Relaxed point defects in Ca2HfY2Si3O13 (P-1)

Each is one defect in a periodic cell, named by the atoms that it adds and removes. Nearby atoms may have rearranged, and its site needn't be the most stable one. Unless it was free, the lattice is the bulk crystal's, which may come from another functional.

Ca in place of one O atom (Ca13Hf6O77Si18Y12, charge -3, atomic moments summing to 0.5 μB), loosely relaxed in r2SCAN+rVV10:
126
Lattice="-4.6835 6.5733 -7.9441 -4.4098 6.9008 7.9448 9.2774 6.7374 0.0008" pbc="T T T"
Hf -2.398 8.213 -7.925
O -2.818 9.511 -6.224
O -2.576 7.079 -6.021
O 1.679 11.878 -5.8
O 4.031 13.028 -5.302
Ca -0.118 6.648 -5.194
Ca 0.211 10.008 -5.197
O 3.835 10.482 -5.233
Ca -0.108 13.349 -5.206
Si -2.701 8.395 -5.034
Si 3.014 11.835 -4.872
O 1.854 8.208 -4.719
O 1.872 14.934 -4.723
O -4.101 8.359 -4.264
O -1.357 8.494 -4.169
O -3.253 4.718 -3.868
O -0.53 4.918 -3.8
O -3.305 11.511 -3.731
O -0.605 11.616 -3.746
O 2.812 11.868 -3.265
Si 1.638 8.238 -3.108
Ca -5.071 9.994 -3.076
Si 1.632 14.921 -3.117
Si -1.91 4.883 -2.991
Si -1.942 11.615 -2.871
Ca -4.508 6.646 -2.773
O 0.805 9.602 -2.831
O 0.636 7.019 -2.709
Ca 4.415 10.06 -2.662
O 0.618 13.714 -2.75
O 0.868 16.313 -2.749
O 2.965 8.222 -2.164
O 2.974 14.865 -2.226
O -2.112 6.27 -2.139
Y -1.149 1.666 -1.867
Y 0.941 4.931 -1.854
O -2.008 12.973 -1.944
Y 1.08 18.394 -1.896
O -1.724 3.856 -1.752
Y -1.048 8.269 -1.768
Y 1.004 11.591 -1.838
Y -1.02 15.054 -1.826
O -1.837 10.522 -1.651
O 5.713 8.521 -1.485
O -3.455 15.285 -1.48
O 5.016 11.6 -1
O 4.977 5.144 -0.845
O -6.228 10.373 -0.769
O 2.761 3.662 -0.689
O 2.839 10.426 -0.682
O -4.164 11.975 -0.729
Ca -3.788 9.604 -0.587
O 2.497 6.225 -0.453
O -6.721 12.919 -0.459
O 2.178 12.761 -0.333
O 0.538 8.687 -0.228
O 0.327 1.654 -0.121
Si 3.535 5.005 -0.099
Hf -2.254 5.414 -0.083
Si -5.639 11.756 -0.072
O 0.439 15.07 -0.141
Hf 7.008 5.146 -0.019
Si -4.344 7.131 0.008
Hf 2.415 8.474 0
Si 3.631 11.891 -0.041
Hf 2.507 14.89 0.04
O -0.159 5.006 0.079
Si 5.853 8.521 0.111
O -0.17 11.818 0.118
Hf -2.076 11.969 0.128
Si -3.321 15.284 0.112
O -0.104 18.546 0.078
O -1.543 7.296 0.19
O 6.899 7.271 0.436
O -2.224 14.113 0.472
O 6.67 9.798 0.715
O -2.559 16.62 0.698
O 4.436 8.358 0.89
O -2.366 10.129 0.91
O -4.753 15.092 0.86
O -4.881 8.531 1.084
O 3.659 4.951 1.495
O -5.549 11.674 1.522
O 3.62 11.546 1.563
Y -0.843 8.642 1.743
O 1.872 16.359 1.688
Y -0.913 1.835 1.802
Y 1.204 5.175 1.796
O 1.857 9.646 1.768
Y 1.304 11.859 1.829
Y 1.328 18.583 1.846
Y -0.682 15.315 1.854
O 2.206 7.235 1.983
O 2.266 13.948 2.048
O -2.816 5.345 2.105
O -2.74 12.189 2.274
O -0.703 3.929 2.685
O -0.434 6.495 2.68
Ca -4.117 10.157 2.688
Ca 5.009 10.182 2.68
O -0.371 13.237 2.702
Ca 4.671 13.518 2.697
O -0.579 10.687 2.851
Si 2.123 15.331 2.933
Si -1.493 5.332 3.015
Si 2.04 8.551 2.951
Si -1.388 12.058 3.162
O -2.583 8.323 3.27
O 0.707 8.538 3.821
O 3.408 8.692 3.798
O 0.77 15.314 3.793
O 3.459 15.492 3.817
O 1.557 11.725 4.17
O 4.279 11.83 4.203
O -1.732 5.326 4.634
O -1.564 12.091 4.777
Si -2.82 8.377 4.868
Si 2.907 11.825 5.023
Ca 0.246 6.857 5.246
O -3.616 9.758 5.197
Ca -0.025 10.22 5.206
Ca 0.324 13.616 5.248
O -3.855 7.198 5.29
O -1.508 8.348 5.844
O 2.792 13.153 5.991
O 3.036 10.723 6.222

Ca in place of one Hf atom (Ca13Hf5O78Si18Y12, charge -2), loosely relaxed in r2SCAN+rVV10:
126
Lattice="-4.6835 6.5733 -7.9441 -4.4098 6.9008 7.9448 9.2774 6.7374 0.0008" pbc="T T T"
O -2.831 9.537 -6.076
O -2.532 6.978 -5.788
O 1.705 11.754 -5.771
Ca -0.157 6.626 -5.252
Ca 0.129 9.978 -5.256
O 4.016 12.998 -5.251
O 3.904 10.435 -5.17
Si -2.709 8.372 -4.968
Si 3.04 11.769 -4.846
O 1.838 8.222 -4.694
O 1.82 14.947 -4.691
O -4.089 8.356 -4.138
O -1.363 8.521 -4.074
O -3.271 4.785 -3.784
O -0.555 4.943 -3.756
O -3.238 11.569 -3.777
O -0.525 11.696 -3.8
O 2.843 11.817 -3.232
Si 1.619 8.262 -3.089
Si 1.649 14.968 -3.079
Si -1.919 4.931 -2.927
Si -1.871 11.672 -2.941
Ca -4.524 6.673 -2.712
O 0.63 7.048 -2.657
O 0.774 9.607 -2.735
Ca -4.785 10.021 -2.725
Ca 4.47 10.037 -2.721
O 0.652 13.755 -2.667
O 0.834 16.329 -2.713
O 2.956 8.269 -2.16
O 2.995 14.905 -2.17
O -2.059 6.247 -1.953
O -1.985 12.982 -1.952
Y 0.992 4.937 -1.877
Y 1.006 11.668 -1.889
Y 1.081 18.419 -1.863
Y -1.126 1.628 -1.844
Y -1.095 8.349 -1.835
Y -1.05 15.089 -1.829
O -1.798 3.832 -1.724
O -1.72 10.57 -1.744
O -3.522 8.519 -1.496
O 5.694 8.514 -1.479
O -3.482 15.249 -1.455
O 4.99 5.142 -0.859
O 5.017 11.842 -0.852
O 2.719 3.821 -0.806
O -4.182 11.827 -0.838
O -6.337 10.266 -0.708
O 2.758 10.415 -0.682
O 2.547 6.326 -0.503
O -6.729 12.75 -0.475
O 2.545 12.941 -0.472
Si 3.532 5.053 -0.137
O 0.35 8.432 -0.071
Si -5.623 11.625 -0.097
Si 3.584 11.718 -0.1
O 0.438 15.109 -0.115
O -0.016 1.683 -0.046
Hf -2.194 5.115 -0.018
Hf 7.002 5.118 -0.003
Hf 2.324 8.384 0.017
Hf -2.137 11.864 -0.029
Hf 2.403 15.069 0.005
O -0.232 5.136 0.093
Si -3.39 8.491 0.097
Si 5.785 8.499 0.118
O -0.164 11.805 0.093
Si -3.29 15.229 0.137
O -0.132 18.527 0.109
O -2.214 14.005 0.433
O -2.344 7.265 0.452
O 6.69 7.206 0.567
O -2.577 9.808 0.674
O 6.585 9.82 0.7
O -2.419 16.542 0.652
O -4.823 8.337 0.846
O 4.335 8.439 0.858
O -4.631 15.135 1.005
O 3.651 4.997 1.457
O -5.49 11.626 1.498
O 3.711 11.7 1.493
O 1.944 16.383 1.715
O 1.94 9.671 1.756
Y -7.919 11.906 1.837
Y 1.288 11.867 1.848
Y -0.901 1.797 1.883
Y 1.223 5.085 1.862
O 2.161 7.233 1.939
Y -0.833 8.536 1.902
O 2.245 13.964 1.942
Y -0.735 15.295 1.87
O -2.828 5.269 2.135
O -2.754 12.015 2.111
Ca 4.686 6.785 2.643
O -0.412 13.191 2.636
O -0.672 3.889 2.727
O -0.501 6.453 2.703
Ca -4.24 10.176 2.73
Ca 4.948 10.176 2.721
O -0.606 10.624 2.741
Ca 4.705 13.535 2.69
Si 2.066 8.54 2.928
Si 2.12 15.288 2.914
Si -1.502 5.234 3.082
Si -1.427 11.997 3.055
O -2.741 8.359 3.161
O 0.72 8.54 3.778
O 3.42 8.637 3.792
O 0.78 15.252 3.783
O 3.483 15.414 3.751
O 1.525 11.772 4.15
O 4.232 11.857 4.168
O -1.71 5.232 4.69
O -1.634 12.069 4.658
Si -2.836 8.402 4.794
Si 2.879 11.855 5.018
O -3.652 9.764 5.177
Ca 0.22 6.849 5.257
O -3.825 7.197 5.258
Ca -0.038 10.212 5.253
Ca 0.27 13.602 5.264
O -1.426 8.372 5.54
O 2.788 13.156 6.02
O 2.983 10.722 6.184
Ca -2.136 8.519 7.898

Ca in place of one Hf atom (Ca13Hf5O78Si18Y12, charge -1, atomic moments summing to 0.8 μB), loosely relaxed in r2SCAN+rVV10:
126
Lattice="-4.6835 6.5733 -7.9441 -4.4098 6.9008 7.9448 9.2774 6.7374 0.0008" pbc="T T T"
O -3.013 9.471 -6.183
Y -5.626 8.394 -5.953
O -2.51 6.971 -5.77
O 1.709 11.814 -5.803
Ca -0.149 6.631 -5.229
Ca 0.2 9.987 -5.237
O 3.894 10.456 -5.196
O 4.028 13.023 -5.236
Si -2.74 8.382 -5
Si 3.039 11.793 -4.861
O 1.864 8.221 -4.69
O 1.807 14.929 -4.686
O -4.099 8.362 -4.13
O -1.401 8.622 -4.119
O -3.27 4.778 -3.783
O -0.549 4.92 -3.751
O -3.227 11.543 -3.787
O -0.51 11.687 -3.786
O 2.828 11.822 -3.249
Si 1.627 8.251 -3.088
Si 1.641 14.959 -3.068
Si -1.918 4.924 -2.928
Si -1.865 11.66 -2.942
Ca -4.516 6.667 -2.703
O 0.611 7.043 -2.693
O 0.785 9.599 -2.739
Ca -4.787 10.035 -2.706
Ca 4.443 10.042 -2.727
Ca -4.443 13.421 -2.695
O 0.642 13.752 -2.657
O 0.837 16.329 -2.724
O 2.995 14.899 -2.176
O 2.951 8.236 -2.142
O -2.047 6.246 -1.958
Y 8.061 8.37 -1.955
O -2.002 12.983 -1.969
Y 1.001 4.942 -1.88
Y -1.095 8.359 -1.86
Y 1.008 11.661 -1.885
Y 1.079 18.409 -1.854
Y -1.052 15.085 -1.827
O -1.81 3.821 -1.726
O -1.711 10.573 -1.732
O -3.513 8.523 -1.5
O 5.694 8.528 -1.489
O -3.486 15.271 -1.447
O 5.02 11.841 -0.851
O 2.753 3.797 -0.83
O 4.991 5.193 -0.805
O -4.183 11.838 -0.838
O -6.325 10.262 -0.712
O 2.77 10.4 -0.686
O 2.509 6.289 -0.466
O 2.546 12.932 -0.47
O -6.738 12.738 -0.448
Si 3.523 5.031 -0.115
O 0.354 8.412 -0.078
Si -5.617 11.62 -0.09
Si 3.585 11.708 -0.101
O 0.451 15.124 -0.122
O 0.044 1.63 -0.04
Hf -2.202 5.119 -0.018
Hf 7.011 5.137 -0.016
Hf 2.327 8.366 0.025
Hf -2.138 11.876 -0.033
Ca -6.664 15.052 -0.049
Hf 2.416 15.064 -0.003
O -0.237 5.072 0.095
Si -3.386 8.494 0.093
Si 5.822 8.508 0.109
O -0.166 11.815 0.093
Si -3.273 15.247 0.143
O -0.122 18.603 0.107
O -2.187 14.027 0.413
O -2.343 7.265 0.452
O 6.834 7.268 0.502
O -2.583 9.812 0.684
O 6.601 9.833 0.709
O -2.411 16.566 0.658
O -4.82 8.336 0.842
O 4.378 8.386 0.849
O -4.603 15.139 1.028
O 3.602 4.93 1.485
O -5.483 11.618 1.506
O 3.707 11.69 1.492
O 1.943 9.661 1.746
O 1.939 16.385 1.703
Y -7.909 11.914 1.844
Y 1.286 11.86 1.843
Y 1.203 5.087 1.865
Y -0.849 8.537 1.901
O 2.25 13.962 1.944
Y -0.728 15.301 1.865
O 2.178 7.225 1.956
O -2.834 5.277 2.137
O -2.751 12.036 2.1
O -0.399 13.194 2.64
O -0.502 6.453 2.692
Ca 4.635 6.779 2.668
Ca -4.218 10.18 2.714
Ca 4.94 10.175 2.727
O -0.617 10.624 2.733
Ca 4.696 13.528 2.658
O -0.706 3.891 2.782
Si 2.062 8.543 2.931
Si 2.111 15.293 2.898
Si -1.425 12.005 3.046
Si -1.521 5.257 3.099
O -2.761 8.349 3.198
O 3.475 15.424 3.741
O 0.709 8.541 3.769
O 3.411 8.651 3.8
O 0.781 15.261 3.781
O 1.523 11.734 4.145
O 4.238 11.867 4.164
O -1.639 12.068 4.649
O -1.724 5.276 4.706
Si -2.849 8.385 4.831
Si 2.879 11.847 5.005
O -3.674 9.739 5.244
Ca -0.055 10.203 5.233
O -3.86 7.206 5.327
Ca 0.269 13.592 5.257
O -1.428 8.347 5.556
O 2.749 13.167 5.977
O 3.013 10.74 6.196

Y in place of one O atom (Ca12Hf6O77Si18Y13, charge +1, atomic moments summing to 1.8 μB), loosely relaxed in r2SCAN+rVV10:
126
Lattice="-4.6835 6.5733 -7.9441 -4.4098 6.9008 7.9448 9.2774 6.7374 0.0008" pbc="T T T"
Hf -2.417 8.222 -7.924
O -2.762 9.499 -6.175
O -2.6 7.065 -6.023
O 1.728 11.794 -5.773
Ca -0.087 6.6 -5.27
O 4.055 13.055 -5.276
Ca 0.125 9.982 -5.242
O 3.932 10.517 -5.157
Si -2.689 8.352 -5.01
Si 3.063 11.856 -4.854
O 1.693 8.144 -4.683
O 1.862 14.844 -4.618
O -4.038 8.375 -4.156
O -1.34 8.42 -4.141
O -3.285 4.862 -3.797
O -0.58 4.94 -3.781
O -0.463 11.714 -3.756
O -3.171 11.763 -3.788
O 2.874 11.877 -3.244
Si 1.557 8.198 -3.069
Si 1.656 15 -3.005
Si -1.933 4.948 -2.935
Si -1.824 11.728 -2.905
O 0.717 9.552 -2.76
O 0.811 16.384 -2.83
Ca -4.545 6.699 -2.675
Ca -4.648 10.087 -2.723
Ca 4.503 10.066 -2.701
Ca 4.667 6.724 -2.622
O 0.583 6.997 -2.619
O 0.678 13.822 -2.432
O 2.925 8.25 -2.196
O 3.031 15.06 -2.132
Y -1.213 15.267 -2.116
Y 1.102 11.549 -1.961
Y -1.141 1.63 -1.862
Y 0.974 4.927 -1.899
O -2.057 6.24 -1.935
Y 1.076 18.417 -1.87
O -1.827 3.817 -1.756
Y -1.132 8.326 -1.83
O -1.914 10.499 -1.831
O -1.778 12.957 -1.796
O 5.705 8.526 -1.494
O -3.457 15.23 -1.485
O -3.604 8.45 -1.423
O 4.969 5.105 -0.855
O -4.173 11.892 -0.884
O 5.018 11.86 -0.815
O 2.706 3.683 -0.697
O 2.806 10.377 -0.709
O -6.415 10.518 -0.705
O 2.537 6.227 -0.543
O 2.522 12.92 -0.508
O -6.643 13.029 -0.515
O 0.294 1.696 -0.083
Si 3.53 4.989 -0.114
O 0.366 8.352 -0.126
Si 3.569 11.714 -0.089
Si -5.605 11.83 -0.119
Hf -2.186 5.101 -0.026
Hf 6.999 5.134 0.02
Hf 2.326 8.33 -0.037
Hf -2.21 11.699 -0.006
Y 0.194 13.653 -0.023
Hf 2.655 15.316 -0.018
O -0.218 5.047 0.082
Si 5.806 8.498 0.1
O -0.2 11.417 0.106
Si -3.312 15.198 0.114
O -0.131 18.62 0.104
Si -3.37 8.39 0.152
O -2.274 7.217 0.463
O 6.786 7.248 0.535
O -2.279 13.973 0.524
O -2.578 9.731 0.681
O 6.634 9.796 0.702
O -2.588 16.557 0.725
O 4.359 8.386 0.823
O -4.77 15.065 0.833
O -4.745 8.241 0.999
O 3.646 4.969 1.479
O 3.681 11.67 1.513
O -5.469 11.764 1.464
O 1.895 9.583 1.693
Y -7.919 11.865 1.846
O 2.072 13.975 1.801
O 2.203 16.455 1.805
Y -0.916 1.805 1.904
Y 1.215 5.11 1.851
O 2.149 7.176 1.862
Y -0.788 8.544 1.867
Y 1.352 11.714 1.984
O -2.8 5.237 2.144
O -2.772 11.885 2.124
Y -0.924 15.426 2.064
O -0.455 13.133 2.42
Ca 4.703 6.764 2.592
O -0.486 6.461 2.684
Ca -4.362 10.125 2.726
Ca 5.01 10.163 2.701
O -0.624 3.885 2.768
O -0.57 10.579 2.843
Ca 4.77 13.485 2.769
Si 2.083 8.461 2.855
Si 2.077 15.22 2.876
Si -1.422 11.96 3.032
Si -1.476 5.239 3.09
O -2.635 8.364 3.233
O 3.497 8.571 3.617
O 0.715 15.253 3.734
O 0.812 8.522 3.813
O 3.409 15.206 3.795
O 1.487 11.829 4.208
O 4.187 11.838 4.191
O -1.61 12.123 4.638
O -1.684 5.278 4.7
Si -2.849 8.419 4.839
Si 2.853 11.926 5.055
Ca 0.141 6.878 5.232
O -3.716 9.763 5.155
Ca -0.025 10.231 5.241
O -3.834 7.193 5.258
O -1.527 8.442 5.783
O 2.768 13.207 6.056
O 2.921 10.788 6.222

Y in place of one O atom (Ca12Hf6O77Si18Y13, charge +3), loosely relaxed in r2SCAN+rVV10:
126
Lattice="-4.6835 6.5733 -7.9441 -4.4098 6.9008 7.9448 9.2774 6.7374 0.0008" pbc="T T T"
Hf -2.402 8.217 -7.924
O -2.712 9.504 -6.196
O -2.567 7.072 -6.023
O 1.722 11.844 -5.737
Ca 0.124 9.99 -5.26
O 4.062 13.076 -5.257
Ca -0.126 6.595 -5.244
O 3.893 10.553 -5.056
Si -2.678 8.368 -5.022
Si 3.04 11.915 -4.807
O 1.762 8.091 -4.734
O 1.833 14.788 -4.51
O -4.035 8.393 -4.182
O -1.331 8.425 -4.149
O -3.28 4.862 -3.798
O -0.57 4.914 -3.765
O -3.181 11.696 -3.823
O -0.445 11.739 -3.743
O 2.85 11.975 -3.196
Si 1.594 8.159 -3.117
Si -1.93 4.927 -2.93
O 0.753 9.525 -2.858
Si -1.836 11.704 -2.947
Si 1.626 14.962 -2.902
Ca -4.687 10.064 -2.756
Ca -4.512 6.71 -2.697
O 0.594 6.982 -2.667
Ca 4.524 10.078 -2.664
O 0.774 16.341 -2.723
Ca 4.669 6.725 -2.59
O 2.934 8.233 -2.212
O 0.602 13.831 -2.236
Y -1.284 15.248 -2.154
Y 1.117 11.437 -1.99
O 2.998 15.005 -2.018
Y 0.996 4.929 -1.912
O -2.055 6.225 -1.937
Y -1.113 8.276 -1.867
O -1.878 10.458 -1.871
Y 1.06 18.437 -1.861
Y -1.131 1.637 -1.845
O -1.895 12.926 -1.833
O -1.869 3.8 -1.748
O -3.587 8.454 -1.455
O 5.707 8.511 -1.482
O -3.478 15.314 -1.511
O 4.987 5.125 -0.851
O -4.192 11.868 -0.87
O 4.968 11.928 -0.81
O 2.744 3.673 -0.722
O 2.843 10.332 -0.734
O -6.452 10.522 -0.669
O 2.543 6.215 -0.567
O -6.65 13.026 -0.5
O 2.348 12.8 -0.385
O 0.371 8.384 -0.163
O 0.314 1.683 -0.067
Si 3.546 4.987 -0.12
Hf 2.336 8.312 -0.057
Hf -2.259 11.554 -0.1
Si 3.541 11.684 -0.071
Si -5.622 11.831 -0.092
Hf -2.197 5.091 -0.026
O -0.211 11.462 0.031
Y 0.163 13.558 0.011
O -0.227 5.042 0.062
Hf 6.996 5.174 0.051
Si -3.375 8.344 0.116
Si 5.798 8.502 0.11
Si -3.265 15.313 0.082
Hf 2.656 15.382 0.071
O -0.122 18.563 0.15
O -1.935 14.305 0.307
O -2.261 7.207 0.451
O 6.797 7.269 0.558
O -2.616 9.704 0.669
O 6.611 9.804 0.723
O 4.351 8.376 0.833
O -4.666 14.982 0.83
O -2.632 16.673 0.766
O -4.764 8.188 0.946
O 3.641 4.975 1.473
O 3.695 11.626 1.528
O -5.479 11.732 1.487
O 1.896 9.582 1.677
Y 1.204 5.095 1.831
O 2.116 16.452 1.813
Y -0.936 1.807 1.914
O 2.129 7.171 1.853
Y -0.787 8.515 1.859
Y -7.926 11.909 1.878
O 2.122 13.97 1.865
O -2.732 12.001 1.957
Y 1.447 11.692 2.076
Y -0.889 15.534 2.091
O -2.813 5.249 2.15
O -0.393 13.174 2.3
Ca 4.676 6.763 2.565
O -0.49 6.453 2.701
Ca 5.037 10.15 2.736
O -0.572 10.626 2.736
O -0.646 3.878 2.753
Si 2.057 8.458 2.838
Ca -4.307 10.142 2.756
Ca 4.76 13.481 2.785
Si -1.402 12.023 2.918
Si 2.08 15.23 2.924
Si -1.489 5.234 3.093
O -2.633 8.387 3.226
O 3.457 8.574 3.637
O 0.78 8.536 3.79
O 0.705 15.25 3.753
O 3.426 15.273 3.806
O 4.176 11.814 4.196
O 1.484 11.808 4.257
O -1.624 12.172 4.522
O -1.695 5.245 4.707
Si -2.844 8.411 4.838
Si 2.863 11.906 5.095
Ca 0.149 6.87 5.224
O -3.841 7.189 5.234
O -3.694 9.761 5.173
Ca -0.1 10.24 5.198
O -1.523 8.413 5.78
O 2.803 13.199 6.077
O 2.961 10.775 6.263

Y in place of one O atom (Ca12Hf6O77Si18Y13, charge +5), loosely relaxed in r2SCAN+rVV10:
126
Lattice="-4.6835 6.5733 -7.9441 -4.4098 6.9008 7.9448 9.2774 6.7374 0.0008" pbc="T T T"
O -2.865 9.366 -6.237
O 1.819 11.943 -5.846
O 4.368 12.873 -5.418
Ca 0.343 10.069 -5.235
O 3.74 10.348 -5.229
Si 3.147 11.839 -4.915
Y -2.811 6.579 -4.738
O 1.8 8.235 -4.634
Si -2.83 9.338 -4.63
O 1.952 14.869 -4.542
O -1.489 8.513 -4.191
O -4.075 8.386 -4.141
O -2.916 10.883 -3.994
O 6.056 11.245 -3.958
O -0.639 4.968 -3.884
O -0.394 11.756 -3.731
O 2.949 11.965 -3.31
Si -1.955 4.781 -2.962
Si 1.598 8.262 -3.019
Si -1.77 11.579 -2.955
Si 1.647 15.039 -2.952
Ca 4.422 9.999 -2.755
O 0.573 7.026 -2.718
O 0.755 9.606 -2.7
O 0.762 16.372 -2.713
O -2.315 6.327 -2.476
O 0.704 13.851 -2.354
Ca -4.822 10.114 -2.335
Ca 4.519 13.496 -2.28
O -2.294 12.897 -2.169
O 2.935 8.211 -2.107
Y 0.946 4.934 -1.962
O 2.967 15.164 -1.971
Y 1.111 11.691 -1.858
Y -1.141 15.108 -1.875
Y -1.078 8.284 -1.78
Y 8.152 8.268 -1.803
O -1.74 3.859 -1.678
O -1.678 10.541 -1.712
O -3.469 8.537 -1.491
O 5.723 8.554 -1.534
O -3.569 15.211 -1.45
O 4.922 5.183 -0.891
O 5.109 11.748 -0.803
O -6.471 13.263 -0.776
O 2.657 3.772 -0.694
O 2.774 10.423 -0.666
O -4.258 11.797 -0.485
O 2.767 12.982 -0.541
O 2.432 6.236 -0.413
O -6.637 10.691 -0.426
O 0.384 1.601 -0.074
Si 3.525 5.049 -0.1
O 0.386 8.368 -0.065
O -0.196 18.557 -0.111
O -0.269 5.209 -0.024
Si 3.658 11.669 -0.049
Hf -2.14 11.773 -0.012
Si -5.78 12.036 0.017
O -0.17 11.962 0.041
Hf -2.23 5.017 0.109
Si -3.311 8.441 0.103
Hf 2.356 8.367 0.054
Si 5.824 8.487 0.061
Hf 2.467 15.042 0.128
Si -3.435 15.205 0.133
O 0.54 15.604 0.249
O -2.309 7.157 0.363
O 6.896 7.283 0.419
O -2.379 13.962 0.484
O -2.446 9.723 0.644
O 6.647 9.767 0.734
O -2.645 16.536 0.702
O -4.757 8.3 0.809
O 4.405 8.35 0.832
O -4.877 15.043 0.907
Y 1.051 17.745 1.436
O 3.665 4.925 1.492
O 3.745 11.666 1.535
Y 1.198 5.233 1.597
O -6.112 12.363 1.595
O 1.985 9.617 1.778
Y 1.277 11.786 1.847
Y -0.913 1.781 1.858
Y -0.787 8.496 1.913
O 2.185 13.891 1.884
Y -0.898 15.101 1.92
O 2.58 16.294 1.903
O 2.208 7.195 1.984
O -2.77 11.835 2.122
O -2.744 5.204 2.201
O -0.535 3.87 2.558
Ca 4.681 6.795 2.639
Ca -4.426 10.086 2.677
O -0.539 10.553 2.713
O -0.486 13.1 2.674
Ca -4.134 13.537 2.722
Ca 4.79 13.464 2.713
O -0.391 6.399 2.757
Ca 4.949 10.13 2.776
Si 2.083 8.5 2.97
Si 2.187 15.118 2.984
Si -1.378 5.151 3.092
O -2.711 8.419 3.137
Si -1.434 11.848 3.076
O 0.746 15.27 3.645
O 0.731 8.508 3.81
O 3.445 8.586 3.83
O 3.471 15.064 3.923
O 1.532 11.825 4.077
O 4.249 11.839 4.199
O -1.56 5.117 4.704
Si -2.885 8.507 4.746
O -1.65 11.936 4.676
Si 2.859 11.846 4.983
O -3.816 9.785 5.122
O -3.747 7.217 5.214
Ca 0.122 10.269 5.195
Ca 0.276 13.607 5.199
Ca 0.056 6.949 5.333
O -1.536 8.657 5.634
Y 5.791 11.907 5.958
O 2.743 13.125 6.002
O 2.788 10.669 6.12
Hf -2.078 8.716 7.739
Hf 2.514 12.02 7.857

Y in place of one O atom (Ca12Hf6O77Si18Y13, charge -1), loosely relaxed in r2SCAN+rVV10:
126
Lattice="-4.6835 6.5733 -7.9441 -4.4098 6.9008 7.9448 9.2774 6.7374 0.0008" pbc="T T T"
Hf -2.416 8.206 -7.925
O -2.775 9.501 -6.18
O -2.598 7.071 -6.012
O 1.743 11.837 -5.769
Ca -0.082 6.597 -5.286
Ca 0.02 13.345 -5.299
Ca 0.159 9.988 -5.228
O 3.938 10.534 -5.182
O 4.07 13.072 -5.249
Si -2.69 8.365 -5.007
Si 3.075 11.868 -4.843
O 1.702 8.125 -4.692
O 1.879 14.855 -4.654
O -4.036 8.392 -4.151
O -1.338 8.432 -4.145
O -3.29 4.864 -3.786
O -0.584 4.928 -3.79
O -3.196 11.705 -3.789
O -0.488 11.695 -3.779
O 2.888 11.858 -3.237
Si 1.558 8.177 -3.081
Si 1.664 14.986 -3.026
Si -1.932 4.946 -2.934
Si -1.837 11.741 -2.919
O 0.831 16.391 -2.9
O 0.72 9.528 -2.764
Ca -4.556 6.719 -2.653
Ca -4.7 10.083 -2.686
Ca 4.473 10.06 -2.717
Ca 4.676 6.715 -2.639
O 0.575 6.979 -2.636
O 0.685 13.774 -2.552
O 2.919 8.216 -2.192
O 3.035 15.05 -2.156
Y -1.172 15.299 -2.099
Y -1.14 1.625 -1.851
Y 0.964 4.918 -1.897
O -2.041 6.243 -1.937
Y 1.075 11.543 -1.925
O -1.856 13.026 -1.882
Y 1.061 18.378 -1.852
O -1.812 3.82 -1.752
Y -1.122 8.353 -1.827
O -1.83 10.55 -1.807
O 5.693 8.545 -1.496
O -3.462 15.31 -1.485
O -3.547 8.484 -1.448
O 4.967 5.122 -0.854
O -4.187 11.88 -0.885
O 5.027 11.861 -0.825
O 2.719 3.67 -0.704
O 2.838 10.348 -0.72
O -6.459 10.511 -0.692
O 2.515 6.201 -0.519
O 2.533 12.907 -0.512
O -6.65 13.022 -0.49
O 0.297 1.72 -0.078
Si 3.534 4.978 -0.109
O 0.374 8.263 -0.129
Si 3.574 11.699 -0.103
Si -5.611 11.804 -0.12
Hf -2.194 5.119 -0.023
Hf 7.004 5.167 0.021
Hf 2.329 8.312 -0.032
Hf -2.11 11.764 -0.002
Y 0.156 13.58 -0.05
Hf 2.457 15.261 0.027
O -0.223 5.031 0.087
Si -3.368 8.428 0.141
Si 5.805 8.51 0.096
Si -3.326 15.251 0.112
O -0.132 18.717 0.123
O -0.097 11.235 0.165
O -2.309 7.207 0.459
O 6.82 7.28 0.506
O -2.302 14.032 0.512
O -2.515 9.714 0.698
O 6.616 9.814 0.703
O -2.618 16.613 0.734
O 4.367 8.352 0.825
O -4.783 15.091 0.833
O -4.754 8.314 0.961
O 3.66 4.951 1.481
O 3.69 11.635 1.495
O -5.48 11.757 1.468
O 1.876 9.547 1.676
Y -0.795 8.572 1.847
Y -7.914 11.863 1.847
Y -0.913 1.815 1.914
Y 1.212 5.11 1.855
O 2.174 7.152 1.891
Y 1.322 11.693 1.941
O 2.139 13.931 1.869
O 2.18 16.453 1.854
Y -0.893 15.432 2.012
O -2.807 5.25 2.149
O -2.775 11.903 2.139
O -0.46 13.133 2.451
O -0.485 6.464 2.66
Ca -4.35 10.118 2.691
Ca 5.016 10.168 2.705
Ca 4.724 13.494 2.697
O -0.645 3.894 2.772
Si 2.082 8.454 2.863
O -0.604 10.571 2.888
Si 2.086 15.207 2.905
Si -1.482 5.259 3.096
Si -1.434 11.969 3.053
O -2.645 8.325 3.24
O 3.497 8.594 3.609
O 0.718 15.246 3.749
O 0.799 8.508 3.805
O 3.423 15.219 3.819
O 1.478 11.786 4.226
O 4.181 11.867 4.168
O -1.686 5.307 4.705
O -1.622 12.132 4.663
Si -2.853 8.389 4.845
Si 2.853 11.934 5.043
O -3.699 9.752 5.157
Ca -0.051 10.225 5.221
Ca 0.197 6.879 5.272
O -3.843 7.185 5.302
O -1.525 8.417 5.786
O 2.731 13.229 6.026
O 3.013 10.84 6.249
